Relaxed point defects in ZnSiCu2Te4 (I-42m)

Each is one defect in a periodic cell, named by the atoms that it adds and removes. Nearby atoms may have rearranged, and its site needn't be the most stable one. Unless it was free, the lattice is the bulk crystal's, which may come from another functional.

One Te vacancy (Cu12Si6Te23Zn6, charge -2), loosely relaxed in r2SCAN:
47
Lattice="2.99 -8.9701 -5.948 2.99 8.9701 -5.948 8.9701 -2.99 5.948" pbc="T T T"
Cu 5.865 -2.984 -9.114
Cu 8.847 -0.033 -8.807
Cu 5.936 2.854 -8.804
Te 4.52 -4.532 -7.605
Te 7.331 -1.561 -7.526
Te 4.425 1.333 -7.484
Si 5.844 -6.102 -5.982
Zn 8.969 -3.045 -6.003
Si 5.939 -0.079 -5.978
Zn 8.966 2.949 -5.962
Te 13.417 -4.479 -4.631
Te 7.409 -4.571 -4.523
Te 10.495 -1.474 -4.471
Te 7.394 1.389 -4.456
Te 4.52 4.525 -4.495
Te 4.482 -1.49 -4.425
Zn 4.682 -7.279 -4.109
Cu 8.924 -6.015 -3.067
Cu 5.97 -3.06 -3.051
Cu 11.929 -3.121 -3.086
Cu 5.957 2.983 -3.061
Cu 2.931 -0.058 -2.987
Cu 8.942 -0.055 -3.01
Te 7.485 -7.542 -1.576
Te 4.438 -4.502 -1.568
Te 10.377 -4.505 -1.584
Te 7.477 -1.601 -1.573
Te 4.42 1.537 -1.638
Te 10.391 1.51 -1.59
Te 7.516 4.413 -1.629
Te 10.455 -10.483 -1.479
Te 1.479 -1.513 -1.477
Si 8.998 -9.032 -0.09
Zn 11.977 -6.053 -0.079
Si 2.945 -2.974 -0.113
Zn 5.912 0.008 -0.072
Si 8.945 -3.041 -0.035
Zn 11.898 -0.033 -0.011
Si 8.96 2.992 -0.023
Te 10.493 -7.635 1.517
Te 10.352 -1.577 1.536
Te 4.314 -1.473 1.509
Te 7.483 1.503 1.461
Te 7.504 -4.457 1.558
Cu 5.943 -2.894 2.931
Cu 9.057 -6.026 2.952
Cu 8.882 -0.016 2.968

One Te vacancy (Cu12Si6Te23Zn6, charge -1, atomic moments summing to 0.6 μB), relaxed in r2SCAN:
47
Lattice="2.99 -8.9701 -5.948 2.99 8.9701 -5.948 8.9701 -2.99 5.948" pbc="T T T"
Cu 5.877 -3.018 -9.087
Cu 8.905 -0.046 -8.829
Cu 5.907 2.911 -8.816
Te 4.511 -4.562 -7.577
Te 7.325 -1.523 -7.555
Te 4.442 1.331 -7.521
Si 5.902 -6.041 -5.963
Zn 8.991 -3.007 -6.04
Si 5.938 -0.06 -5.975
Zn 8.96 2.948 -5.949
Te 13.408 -4.515 -4.584
Te 7.432 -4.53 -4.523
Te 10.496 -1.46 -4.477
Te 4.508 4.491 -4.49
Te 4.482 -1.483 -4.43
Te 7.388 1.389 -4.44
Zn 4.712 -7.23 -4.108
Cu 8.931 -6.003 -3.08
Cu 5.964 -3.055 -3.053
Cu 11.913 -3.109 -3.096
Cu 2.924 -0.069 -2.979
Cu 8.939 -0.056 -3.012
Cu 5.948 2.968 -3.038
Te 7.49 -7.516 -1.584
Te 4.448 -4.507 -1.572
Te 10.375 -4.492 -1.591
Te 7.479 -1.602 -1.58
Te 4.39 1.528 -1.604
Te 10.383 1.506 -1.594
Te 7.516 4.399 -1.618
Te 10.452 -10.502 -1.47
Te 1.464 -1.519 -1.468
Si 8.993 -9.04 -0.104
Zn 11.964 -6.028 -0.073
Si 2.919 -2.991 -0.111
Zn 5.926 -0.013 -0.072
Si 8.933 -3.045 -0.032
Zn 11.887 -0.043 -0.038
Si 8.957 2.972 -0.015
Te 10.471 -7.616 1.494
Te 10.365 -1.591 1.524
Te 4.326 -1.503 1.49
Te 7.481 1.484 1.474
Te 7.5 -4.466 1.558
Cu 5.943 -2.907 2.938
Cu 9.046 -6.026 2.96
Cu 8.886 -0.051 2.967

One Si vacancy (Cu12Si5Te24Zn6, charge -4), loosely relaxed in r2SCAN:
47
Lattice="2.99 -8.9701 -5.948 2.99 8.9701 -5.948 8.9701 -2.99 5.948" pbc="T T T"
Zn 5.989 -0.031 -11.813
Cu 6.07 -2.971 -8.894
Cu 8.953 -0.094 -8.887
Cu 5.881 2.984 -8.882
Te 4.546 -4.528 -7.481
Te 7.378 -1.402 -7.43
Te 4.581 1.387 -7.436
Zn 8.889 -2.908 -6.098
Zn 3.117 2.938 -6.098
Si 5.975 -6.012 -5.952
Si 5.998 5.944 -5.951
Si 11.924 0.006 -5.936
Zn 3.054 -2.897 -5.825
Zn 8.863 2.908 -5.796
Te 4.576 -1.4 -4.476
Te 10.466 -1.443 -4.45
Te 7.359 1.369 -4.481
Te 7.417 -4.536 -4.427
Te 4.55 4.522 -4.424
Te 4.53 -7.418 -4.344
Te 13.393 -4.53 -4.324
Cu 8.958 -5.97 -2.966
Cu 5.893 -2.978 -3.023
Cu 11.959 -2.871 -2.956
Cu 3.007 -0.082 -3.019
Cu 8.945 0.086 -3.023
Cu 6.077 2.97 -3.026
Cu 11.963 2.987 -2.97
Te 7.534 -1.554 -1.604
Te 4.435 1.552 -1.601
Te 10.431 -10.428 -1.504
Te 7.505 -7.524 -1.537
Te 4.446 -4.466 -1.526
Te 10.426 -4.411 -1.543
Te 1.534 -1.542 -1.5
Te 10.423 1.538 -1.511
Te 7.533 4.439 -1.514
Zn 5.985 -0.004 -0.081
Si 8.985 -2.964 -0.012
Si 9.01 3.018 -0.003
Te 10.411 -7.506 1.5
Te 7.537 -4.431 1.52
Te 4.468 -1.531 1.504
Te 10.448 -1.526 1.523
Te 7.52 1.55 1.513
Cu 5.99 -2.989 2.971
Cu 8.984 -0.006 2.969

One Si vacancy (Cu12Si5Te24Zn6, charge -2), relaxed in r2SCAN:
47
Lattice="2.99 -8.9701 -5.948 2.99 8.9701 -5.948 8.9701 -2.99 5.948" pbc="T T T"
Zn 5.992 -0.032 -11.829
Cu 6.054 -2.977 -8.906
Cu 8.949 -0.064 -8.899
Cu 5.904 2.985 -8.89
Te 4.538 -4.533 -7.492
Te 7.384 -1.408 -7.478
Te 4.576 1.401 -7.476
Si 5.987 -5.997 -5.975
Zn 8.891 -2.899 -6.045
Zn 3.106 2.918 -6.023
Si 11.939 0.008 -5.934
Si 5.997 5.961 -5.936
Zn 3.057 -2.921 -5.829
Zn 8.895 2.933 -5.81
Te 4.615 -1.363 -4.575
Te 7.371 1.378 -4.524
Te 4.544 -7.404 -4.379
Te 7.4 -4.5 -4.424
Te 13.383 -4.547 -4.354
Te 10.461 -1.425 -4.412
Te 4.57 4.507 -4.394
Cu 8.935 -5.954 -2.978
Cu 5.856 -2.943 -3.027
Cu 11.956 -2.901 -2.95
Cu 3.032 -0.127 -3.042
Cu 8.931 0.105 -3.004
Cu 6.097 2.948 -3.013
Cu 11.956 2.981 -2.956
Te 7.529 -1.548 -1.598
Te 4.438 1.531 -1.607
Te 10.43 -10.431 -1.501
Te 7.51 -7.515 -1.528
Te 4.444 -4.447 -1.524
Te 10.417 -4.428 -1.539
Te 1.544 -1.547 -1.508
Te 10.433 1.529 -1.501
Te 7.522 4.444 -1.513
Zn 5.977 -0.008 -0.067
Si 8.977 -2.975 -0.009
Si 8.978 2.993 0.009
Te 10.413 -7.505 1.529
Te 7.54 -4.428 1.539
Te 4.466 -1.528 1.533
Te 10.454 -1.549 1.536
Te 7.502 1.54 1.534
Cu 5.987 -2.995 2.978
Cu 8.98 -0.018 2.968

One Si vacancy (Cu12Si5Te24Zn6, charge -3, atomic moments summing to 0.7 μB), relaxed in r2SCAN:
47
Lattice="2.99 -8.9701 -5.948 2.99 8.9701 -5.948 8.9701 -2.99 5.948" pbc="T T T"
Zn 5.988 -0.034 -11.822
Cu 6.057 -2.975 -8.9
Cu 8.956 -0.073 -8.897
Cu 5.896 2.987 -8.892
Te 4.539 -4.532 -7.486
Te 7.389 -1.409 -7.462
Te 4.573 1.402 -7.465
Zn 8.893 -2.905 -6.06
Si 5.984 -6.002 -5.965
Zn 3.112 2.93 -6.045
Si 11.934 0.005 -5.934
Si 5.996 5.953 -5.941
Zn 3.056 -2.912 -5.825
Zn 8.88 2.924 -5.805
Te 4.595 -1.38 -4.525
Te 7.363 1.37 -4.51
Te 4.539 -7.412 -4.368
Te 7.405 -4.515 -4.424
Te 10.466 -1.433 -4.424
Te 4.563 4.515 -4.4
Te 13.383 -4.547 -4.343
Cu 8.944 -5.959 -2.975
Cu 5.869 -2.958 -3.022
Cu 11.958 -2.892 -2.954
Cu 3.019 -0.104 -3.03
Cu 8.936 0.097 -3.013
Cu 6.092 2.954 -3.018
Cu 11.958 2.986 -2.96
Te 7.53 -1.551 -1.6
Te 4.436 1.54 -1.602
Te 10.431 -10.428 -1.503
Te 7.511 -7.519 -1.531
Te 4.443 -4.454 -1.524
Te 10.423 -4.42 -1.544
Te 1.54 -1.545 -1.503
Te 10.431 1.529 -1.507
Te 7.526 4.442 -1.514
Zn 5.982 -0.005 -0.071
Si 8.982 -2.969 -0.014
Si 8.993 3 -0.002
Te 10.409 -7.505 1.517
Te 7.54 -4.428 1.526
Te 4.468 -1.53 1.52
Te 10.449 -1.539 1.529
Te 7.511 1.55 1.525
Cu 5.991 -2.993 2.975
Cu 8.981 -0.011 2.966

One Si vacancy (Cu12Si5Te24Zn6, charge -1, atomic moments summing to 0.7 μB), relaxed in r2SCAN:
47
Lattice="2.99 -8.9701 -5.948 2.99 8.9701 -5.948 8.9701 -2.99 5.948" pbc="T T T"
Zn 5.991 -0.02 -11.844
Cu 6.055 -2.974 -8.895
Cu 8.944 -0.067 -8.882
Cu 5.913 2.975 -8.867
Te 4.545 -4.542 -7.494
Te 4.566 1.395 -7.45
Te 7.382 -1.424 -7.439
Si 5.986 -6.002 -5.966
Zn 8.913 -2.93 -6.036
Zn 3.075 2.944 -6.035
Zn 3.053 -2.947 -5.854
Si 11.947 0.003 -5.93
Zn 8.918 2.946 -5.804
Te 4.596 -1.384 -4.57
Te 7.359 1.389 -4.54
Te 4.538 -7.416 -4.369
Te 7.411 -4.52 -4.419
Te 13.393 -4.538 -4.36
Te 10.468 -1.429 -4.408
Te 4.567 4.516 -4.404
Cu 8.939 -5.972 -2.972
Cu 5.877 -2.961 -3.047
Cu 3.026 -0.096 -3.05
Cu 8.929 0.102 -3.027
Cu 6.085 2.958 -3.019
Cu 11.957 2.989 -2.967
Cu 11.953 -2.912 -2.933
Te 7.523 -1.543 -1.604
Te 4.445 1.533 -1.605
Te 10.428 -10.427 -1.507
Te 7.506 -7.519 -1.514
Te 4.443 -4.433 -1.53
Te 10.416 -4.443 -1.537
Te 1.548 -1.536 -1.53
Te 10.422 1.543 -1.527
Te 7.527 4.44 -1.525
Zn 5.979 -0.006 -0.061
Si 3.004 -2.986 0.006
Si 8.98 -2.97 -0.019
Si 8.978 2.996 0.014
Te 7.543 -4.411 1.539
Te 4.459 -1.523 1.544
Te 10.449 -1.536 1.527
Te 7.507 1.537 1.533
Te 10.422 -7.516 1.55
Cu 5.986 -2.989 2.977
Cu 8.977 -0.015 2.971

One interstitial Te atom (Cu12Si6Te25Zn6, charge -2), loosely relaxed in r2SCAN:
49
Lattice="2.99 -8.9701 -5.948 2.99 8.9701 -5.948 8.9701 -2.99 5.948" pbc="T T T"
Cu 9.065 -0.106 -8.881
Cu 6.056 2.958 -8.874
Cu 6.056 -2.901 -8.733
Te 4.617 -4.595 -7.413
Te 7.573 -1.471 -7.313
Te 4.589 1.533 -7.33
Zn 3.044 -3.018 -5.98
Si 6.082 -5.971 -5.854
Zn 9.13 -3.092 -5.905
Si 12.029 -0.057 -5.894
Si 6.018 -0.018 -5.894
Si 5.948 5.951 -5.896
Zn 8.886 3.009 -5.758
Te 4.349 4.604 -4.455
Te 4.52 -1.451 -4.391
Te 10.636 -1.549 -4.389
Te 4.679 -7.418 -4.32
Te 12.007 -6.433 -4.273
Te 7.504 -4.505 -4.335
Te 7.345 1.437 -4.28
Te 13.792 -4.177 -4.195
Te 9.595 -8.098 -3.937
Cu 9.032 -0.104 -3.121
Cu 5.843 3.155 -3.059
Cu 5.958 -2.997 -2.958
Cu 2.975 0.042 -3.02
Cu 12.088 -2.907 -2.819
Cu 8.728 -6.013 -2.717
Te 10.543 1.493 -1.826
Te 7.531 4.51 -1.717
Te 10.463 -4.488 -1.58
Te 7.591 -1.584 -1.602
Te 1.602 -1.55 -1.569
Te 4.404 1.618 -1.597
Te 4.458 -4.457 -1.467
Te 10.505 -10.52 -1.422
Te 7.37 -7.585 -1.251
Si 8.371 2.285 -0.724
Zn 6.632 0.662 -0.532
Si 9.012 -3.014 -0.05
Zn 0.238 0.032 0.024
Zn 11.839 0.08 -0.027
Te 4.455 -1.542 1.401
Te 10.535 -7.562 1.535
Te 7.573 -4.39 1.541
Te 10.37 -1.509 1.51
Cu 9.104 -5.932 2.837
Cu 6.025 -2.881 2.895
Cu 8.882 -0.005 2.97

One interstitial Te atom (Cu12Si6Te25Zn6, charge -1, atomic moments summing to 0.7 μB), loosely relaxed in r2SCAN:
49
Lattice="2.99 -8.9701 -5.948 2.99 8.9701 -5.948 8.9701 -2.99 5.948" pbc="T T T"
Cu 9.043 -0.092 -8.881
Cu 6.1 -2.918 -8.768
Te 4.621 -4.55 -7.425
Te 7.575 -1.475 -7.32
Te 4.613 1.503 -7.346
Zn 3.039 -3.012 -5.952
Si 6.073 -5.976 -5.875
Zn 9.132 -3.103 -5.906
Si 6.037 -0.029 -5.887
Si 12.018 -0.036 -5.898
Si 5.937 5.948 -5.92
Zn 8.862 3.023 -5.756
Te 4.39 4.574 -4.458
Te 10.666 -1.569 -4.395
Te 4.537 -1.46 -4.385
Te 4.661 -7.413 -4.336
Te 7.528 -4.544 -4.349
Te 7.376 1.416 -4.268
Te 11.799 -6.295 -4.232
Te 13.789 -4.24 -4.247
Te 9.585 -8.134 -3.93
Cu 9.081 -0.119 -3.098
Cu 5.98 -3.031 -2.978
Cu 2.989 0.028 -3.016
Cu 5.874 3.125 -3.046
Cu 3.059 -6.006 -2.939
Cu 12.113 -2.954 -2.828
Cu 8.777 -6.002 -2.688
Te 10.555 1.482 -1.764
Te 7.551 4.498 -1.71
Te 7.588 -1.591 -1.617
Te 1.593 -1.544 -1.578
Te 4.403 1.616 -1.602
Te 10.504 -10.466 -1.469
Te 4.452 -4.453 -1.482
Te 10.45 -4.44 -1.51
Te 7.356 -7.567 -1.261
Si 8.364 2.268 -0.735
Zn 6.629 0.64 -0.553
Si 8.979 -2.978 -0.007
Zn 11.891 0.026 -0.02
Zn 0.222 0.058 -0.007
Te 4.408 -1.566 1.415
Te 10.516 -7.553 1.547
Te 10.378 -1.497 1.531
Te 7.553 -4.393 1.558
Cu 9.076 -5.933 2.862
Cu 6.02 -2.872 2.894
Cu 8.916 0.105 2.939

One interstitial Si atom (Cu12Si7Te24Zn6, charge +2), relaxed in r2SCAN:
49
Lattice="2.99 -8.9701 -5.948 2.99 8.9701 -5.948 8.9701 -2.99 5.948" pbc="T T T"
Cu 5.901 -3.039 -8.927
Cu 8.936 -0.033 -8.913
Te 7.391 -1.483 -7.492
Te 4.551 1.446 -7.502
Te 4.456 -4.486 -7.3
Zn 8.973 -2.995 -5.956
Si 5.968 -0.008 -5.951
Zn 3.037 2.98 -5.997
Si 6.023 -6.011 -5.885
Zn 8.944 2.994 -5.95
Te 4.537 -7.415 -4.376
Te 7.407 -4.489 -4.389
Te 13.376 -4.432 -4.407
Te 4.514 -1.412 -4.382
Te 10.521 -1.449 -4.434
Te 7.419 1.446 -4.416
Te 4.618 4.521 -4.413
Cu 2.991 -5.965 -2.978
Cu 5.953 -2.963 -2.958
Cu 8.977 -0.003 -3.024
Cu 8.869 -5.939 -2.909
Cu 11.917 -2.948 -2.927
Cu 3.002 0.013 -2.911
Cu 6.036 2.975 -2.921
Te 10.428 -10.398 -1.552
Te 7.503 -1.499 -1.565
Te 10.422 1.541 -1.606
Te 7.477 -7.549 -1.532
Te 4.43 -4.432 -1.546
Te 10.358 -4.397 -1.534
Te 1.527 -1.543 -1.547
Te 4.445 1.573 -1.528
Te 7.548 4.462 -1.532
Si 8.968 -8.952 -0.01
Si 8.873 -2.985 -0.021
Si 3.028 -2.944 -0.029
Zn 5.946 -0.036 -0.011
Zn 0.065 0.052 -0.03
Si 9 2.976 -0.003
Zn 11.805 -5.835 0.122
Te 7.483 -4.427 1.544
Te 10.415 -1.595 1.534
Te 7.41 1.626 1.545
Te 10.395 -7.526 1.569
Te 4.429 -1.527 1.559
Si 10.505 1.444 1.716
Cu 8.962 -5.956 2.939
Cu 5.982 -2.957 2.97
Cu 8.975 0.082 2.961

One interstitial Si atom (Cu12Si7Te24Zn6, charge +1, atomic moments summing to 0.6 μB), relaxed in r2SCAN:
49
Lattice="2.99 -8.9701 -5.948 2.99 8.9701 -5.948 8.9701 -2.99 5.948" pbc="T T T"
Cu 5.886 -2.987 -8.961
Cu 8.944 -0.032 -8.913
Te 7.408 -1.494 -7.483
Te 4.544 1.468 -7.464
Te 4.449 -4.472 -7.34
Zn 3.066 -8.875 -5.984
Zn 9.033 -3.04 -5.986
Si 5.968 -0.014 -5.95
Si 6.021 -5.978 -5.909
Zn 3.016 2.993 -5.937
Zn 8.921 2.972 -5.919
Te 4.561 -7.394 -4.384
Te 7.41 -4.469 -4.409
Te 13.442 -4.317 -4.395
Te 4.492 -1.408 -4.394
Te 10.509 -1.443 -4.437
Te 7.389 1.436 -4.388
Te 4.638 4.558 -4.401
Cu 2.99 -5.972 -2.973
Cu 5.938 -2.959 -2.98
Cu 2.96 0.035 -2.955
Cu 8.965 -0.01 -3.009
Cu 8.846 -5.951 -2.929
Cu 11.923 -2.918 -2.918
Cu 6.042 3.018 -2.894
Cu 8.957 5.983 -2.943
Te 10.431 -10.383 -1.569
Te 10.356 -4.415 -1.568
Te 7.489 -1.52 -1.565
Te 10.458 1.514 -1.619
Te 4.413 1.585 -1.563
Te 7.465 -7.54 -1.512
Te 4.442 -4.436 -1.544
Te 1.547 -1.537 -1.536
Te 7.63 4.383 -1.459
Si 8.967 -8.954 -0.01
Si 8.849 -3.04 -0.029
Si 3.055 -2.943 -0.01
Zn 5.902 -0.03 -0.037
Zn 11.809 -5.846 0.096
Si 9.129 2.875 0.15
Te 10.345 -1.617 1.499
Te 7.317 1.573 1.526
Te 10.409 -7.527 1.557
Te 7.459 -4.462 1.556
Te 4.454 -1.523 1.565
Si 10.509 1.456 1.674
Cu 8.983 -5.955 2.943
Cu 8.94 0.11 2.911

Te in place of one Cu atom (Cu11Si6Te25Zn6, charge +3), loosely relaxed in r2SCAN:
48
Lattice="2.99 -8.9701 -5.948 2.99 8.9701 -5.948 8.9701 -2.99 5.948" pbc="T T T"
Cu 5.979 -2.999 -8.931
Cu 9.034 -0.073 -8.857
Te 5.964 2.95 -8.893
Te 4.535 -4.553 -7.515
Te 7.436 -1.484 -7.495
Te 4.266 1.186 -7.273
Zn 3.099 -2.9 -6.055
Si 6.066 -5.933 -6.021
Si 11.901 -0.036 -6.008
Zn 9.004 -2.992 -5.946
Si 6.053 -0.076 -5.895
Si 5.926 6.047 -5.884
Zn 9.05 2.897 -5.846
Te 4.764 -7.686 -4.615
Te 13.404 -4.573 -4.413
Te 7.447 -4.529 -4.409
Te 4.525 -1.441 -4.375
Te 10.498 -1.418 -4.405
Te 7.42 1.451 -4.383
Te 4.541 4.53 -4.396
Cu 11.886 -3.06 -3.074
Cu 8.953 -5.995 -3.008
Cu 6.065 -2.926 -3.03
Cu 2.991 0.028 -2.975
Cu 8.966 0.011 -2.976
Cu 5.989 3.001 -2.974
Cu 11.873 3.048 -2.904
Cu 8.949 5.98 -2.936
Te 10.411 -10.402 -1.551
Te 7.507 -7.508 -1.565
Te 10.378 -4.456 -1.571
Te 1.563 -1.552 -1.584
Te 4.472 1.536 -1.567
Te 7.555 -1.521 -1.522
Te 10.39 1.54 -1.529
Te 7.511 4.434 -1.534
Te 4.669 -4.225 -1.362
Zn 11.846 5.874 -0.1
Si 8.984 -2.989 0.008
Zn 6.013 0.029 0.001
Si 8.939 2.984 -0.003
Zn 11.853 0.091 0.106
Te 10.206 -7.243 1.346
Te 4.479 -1.543 1.543
Te 7.5 -4.398 1.561
Te 10.389 -1.543 1.584
Te 7.522 1.546 1.55
Cu 8.95 0.008 2.974

Te in place of one Cu atom (Cu11Si6Te25Zn6, charge +1), loosely relaxed in r2SCAN:
48
Lattice="2.99 -8.9701 -5.948 2.99 8.9701 -5.948 8.9701 -2.99 5.948" pbc="T T T"
Cu 6.024 -2.962 -8.956
Te 5.259 3.274 -8.285
Te 4.63 -4.559 -7.57
Te 7.489 -1.45 -7.536
Te 4.16 0.966 -7.054
Si 6.082 -6.036 -6.055
Zn 3.159 -2.993 -6.062
Zn 9.036 -2.998 -6.01
Si 6.089 -0.172 -5.863
Zn 9.101 2.869 -5.863
Zn 2.926 3.086 -5.797
Te 4.539 -7.27 -4.524
Te 7.491 -4.555 -4.499
Te 13.478 -4.526 -4.468
Te 10.529 -1.451 -4.421
Te 7.477 1.397 -4.4
Te 4.604 4.549 -4.382
Te 4.571 -1.553 -4.33
Cu 5.872 -8.846 -3.073
Cu 11.901 -3.113 -3.089
Cu 8.949 -6.026 -3.048
Cu 6.085 -3.067 -3.008
Cu 3.005 -0.019 -3.001
Cu 6.053 2.977 -3.01
Cu 11.855 3.104 -2.952
Cu 9.009 -0.031 -2.944
Te 10.425 -10.418 -1.56
Te 7.491 -7.541 -1.615
Te 10.386 -4.529 -1.573
Te 1.57 -1.557 -1.572
Te 4.535 1.497 -1.629
Te 7.568 4.432 -1.578
Te 7.563 -1.594 -1.545
Te 10.438 1.538 -1.532
Te 4.61 -4.357 -1.374
Si 8.927 -9.011 -0.094
Si 9.005 -3.026 -0.001
Si 3.005 -2.911 0.048
Zn 0.09 0.044 -0.025
Zn 6.027 -0.012 -0.027
Si 8.997 3.003 -0.024
Te 10.188 -7.248 1.259
Te 7.457 -4.349 1.548
Te 7.555 1.543 1.501
Te 10.356 -1.563 1.617
Te 4.404 -1.428 1.557
Cu 5.914 -2.893 2.957
Cu 8.946 0.032 2.994

Cu in place of one Te atom (Cu13Si6Te23Zn6, charge -1), loosely relaxed in r2SCAN:
48
Lattice="2.99 -8.9701 -5.948 2.99 8.9701 -5.948 8.9701 -2.99 5.948" pbc="T T T"
Zn 6.113 0.191 -11.233
Cu 5.945 -3.035 -8.968
Cu 8.802 -0.026 -9.043
Cu 5.919 2.782 -9.046
Te 4.603 -4.577 -7.458
Te 7.367 -1.455 -7.521
Te 4.491 1.388 -7.475
Zn 3.072 -3.006 -5.985
Zn 9.047 -2.915 -6.018
Si 5.965 -0.023 -5.937
Si 6.041 -5.973 -5.753
Cu 4.706 -7.254 -4.491
Te 10.53 -1.391 -4.451
Te 13.315 -4.596 -4.387
Te 7.584 -4.382 -4.448
Te 4.523 -1.442 -4.364
Te 7.438 1.45 -4.444
Te 4.534 4.516 -4.45
Cu 8.973 -5.96 -3.013
Cu 6.008 -3.013 -2.982
Cu 11.896 -3.004 -2.993
Cu 8.961 0.002 -2.98
Cu 5.993 2.999 -3.009
Cu 2.984 0.004 -2.914
Te 7.461 -7.538 -1.678
Te 4.397 -4.536 -1.685
Te 10.431 1.541 -1.556
Te 7.555 4.444 -1.584
Te 10.411 -4.461 -1.515
Te 7.519 -1.548 -1.526
Te 4.454 1.605 -1.527
Te 10.477 -10.468 -1.438
Te 1.485 -1.461 -1.432
Si 8.974 -8.951 -0.092
Zn 5.969 -5.993 -0.087
Si 2.958 -3.024 -0.103
Si 8.97 -3.001 0.009
Zn 5.955 0.029 -0.03
Zn 11.929 -0.032 0.003
Si 8.944 2.958 -0.012
Te 10.468 -7.561 1.493
Te 7.499 -4.453 1.521
Te 4.362 -1.523 1.486
Te 7.514 1.504 1.547
Te 10.403 -1.556 1.571
Cu 5.999 -2.914 2.947
Cu 9.043 -5.953 2.974
Cu 8.956 -0.014 3.033

Cu in place of one Te atom (Cu13Si6Te23Zn6, charge -3), relaxed in r2SCAN:
48
Lattice="2.99 -8.9701 -5.948 2.99 8.9701 -5.948 8.9701 -2.99 5.948" pbc="T T T"
Cu 8.524 -0.051 -9.151
Cu 5.895 2.561 -9.098
Cu 5.894 -3.022 -8.983
Te 4.557 -4.547 -7.462
Te 7.333 -1.5 -7.476
Te 4.434 1.347 -7.425
Zn 9.177 -2.849 -6.037
Zn 3.029 -3.055 -5.886
Si 5.945 -0.041 -5.898
Zn 2.99 3.02 -5.909
Si 6.024 -5.95 -5.789
Zn 3.584 -8.291 -4.891
Te 7.664 -4.329 -4.581
Te 4.553 4.584 -4.473
Te 13.384 -4.511 -4.449
Te 10.603 -1.357 -4.446
Te 7.428 1.446 -4.411
Te 4.502 -1.461 -4.306
Cu 5.198 -6.728 -3.836
Cu 8.893 -5.957 -3.059
Cu 6.07 -3.06 -3.044
Cu 11.878 -3.079 -2.981
Cu 8.968 -0.022 -2.968
Cu 5.979 3.038 -3.007
Cu 2.944 0.014 -2.883
Te 7.192 -7.467 -1.88
Te 4.556 -4.793 -1.889
Te 7.609 4.446 -1.601
Te 10.378 -4.528 -1.505
Te 7.493 -1.565 -1.51
Te 4.464 1.609 -1.531
Te 10.428 1.556 -1.537
Te 10.674 -10.561 -1.298
Te 1.384 -1.274 -1.307
Si 9.044 -8.901 -0.198
Si 3.004 -2.965 -0.247
Zn 5.987 -6.021 -0.093
Si 8.973 -3.016 -0.002
Zn 5.908 0.019 0.041
Si 8.97 2.985 0.04
Te 7.503 -4.452 1.512
Te 10.409 -1.542 1.539
Te 10.486 -7.568 1.616
Te 4.333 -1.499 1.568
Te 7.51 1.504 1.574
Cu 6.096 -2.855 3.003
Cu 9.068 -5.879 3.057
Cu 8.941 -0.05 3.05

Cu in place of one Te atom (Cu13Si6Te23Zn6, charge -2, atomic moments summing to 0.6 μB), loosely relaxed in r2SCAN:
48
Lattice="2.99 -8.9701 -5.948 2.99 8.9701 -5.948 8.9701 -2.99 5.948" pbc="T T T"
Zn 6.439 0.565 -10.667
Cu 8.615 -0.009 -9.112
Cu 5.828 2.634 -9.072
Cu 5.926 -3.013 -8.973
Te 4.586 -4.552 -7.461
Te 7.363 -1.48 -7.482
Te 4.419 1.357 -7.41
Zn 9.157 -2.882 -6.047
Zn 3.063 -3.018 -5.93
Si 5.962 -0.028 -5.909
Si 6.062 -5.935 -5.786
Te 7.668 -4.341 -4.538
Te 4.548 4.551 -4.457
Te 13.409 -4.506 -4.437
Te 10.565 -1.361 -4.447
Te 7.436 1.458 -4.423
Te 4.525 -1.447 -4.325
Cu 5.061 -6.752 -3.949
Cu 8.931 -5.966 -3.034
Cu 11.893 -3.05 -3.009
Cu 6.061 -3.048 -3.034
Cu 8.958 -0.004 -2.96
Cu 5.986 3.025 -2.997
Cu 2.962 -0.002 -2.889
Te 4.513 -4.753 -1.881
Te 7.372 -7.552 -1.76
Te 7.609 4.453 -1.611
Te 10.4 -4.498 -1.516
Te 7.498 -1.554 -1.511
Te 4.464 1.605 -1.525
Te 10.436 1.555 -1.545
Te 10.562 -10.483 -1.362
Te 1.462 -1.413 -1.371
Si 3.015 -3.023 -0.183
Si 9.006 -8.931 -0.136
Zn 5.99 -6.025 -0.116
Si 8.974 -3.009 -0.002
Zn 5.934 0.036 0.027
Si 8.991 3.004 0.009
Zn 11.917 0.014 0.055
Te 10.458 -7.55 1.542
Te 7.484 -4.439 1.503
Te 4.336 -1.487 1.536
Te 10.394 -1.558 1.572
Te 7.539 1.532 1.552
Cu 9.044 -5.901 3.004
Cu 6.051 -2.841 2.969
Cu 8.945 -0.017 3.044

Cu in place of one Si atom (Cu13Si5Te24Zn6, charge -3), relaxed in r2SCAN:
48
Lattice="2.99 -8.9701 -5.948 2.99 8.9701 -5.948 8.9701 -2.99 5.948" pbc="T T T"
Zn 5.978 -0.031 -11.821
Cu 6.032 -2.998 -8.926
Cu 8.972 -0.055 -8.921
Cu 5.91 2.998 -8.926
Te 4.534 -4.526 -7.488
Te 7.418 -1.449 -7.5
Te 4.539 1.429 -7.499
Zn 8.908 -2.922 -6.05
Zn 3.084 2.941 -6.055
Si 5.977 -5.992 -5.953
Zn 3.036 -2.927 -5.871
Cu 5.973 -0.021 -5.94
Si 11.922 0.002 -5.946
Si 5.99 5.944 -5.945
Zn 8.892 2.918 -5.826
Te 4.534 -7.416 -4.369
Te 7.42 -4.524 -4.421
Te 4.52 -1.451 -4.398
Te 10.465 -1.438 -4.443
Te 7.405 1.416 -4.395
Te 4.548 4.505 -4.419
Te 13.384 -4.537 -4.336
Cu 8.957 -5.97 -2.971
Cu 5.916 -3.005 -2.977
Cu 11.937 -2.908 -2.978
Cu 2.978 -0.043 -2.981
Cu 8.974 0.053 -2.98
Cu 6.048 2.996 -2.975
Cu 11.958 2.992 -2.97
Te 7.54 -1.562 -1.591
Te 4.435 1.552 -1.581
Te 10.428 -10.426 -1.508
Te 7.5 -7.52 -1.541
Te 4.434 -4.482 -1.517
Te 10.426 -4.42 -1.547
Te 1.527 -1.547 -1.494
Te 10.43 1.545 -1.505
Te 7.539 4.454 -1.507
Zn 5.993 -0.009 -0.068
Si 8.988 -2.975 -0.005
Si 8.996 3.009 0
Te 10.394 -7.506 1.498
Te 7.534 -4.428 1.526
Te 4.468 -1.537 1.503
Te 10.438 -1.526 1.533
Te 7.515 1.55 1.52
Cu 5.991 -2.984 2.97
Cu 8.972 -0.003 2.971
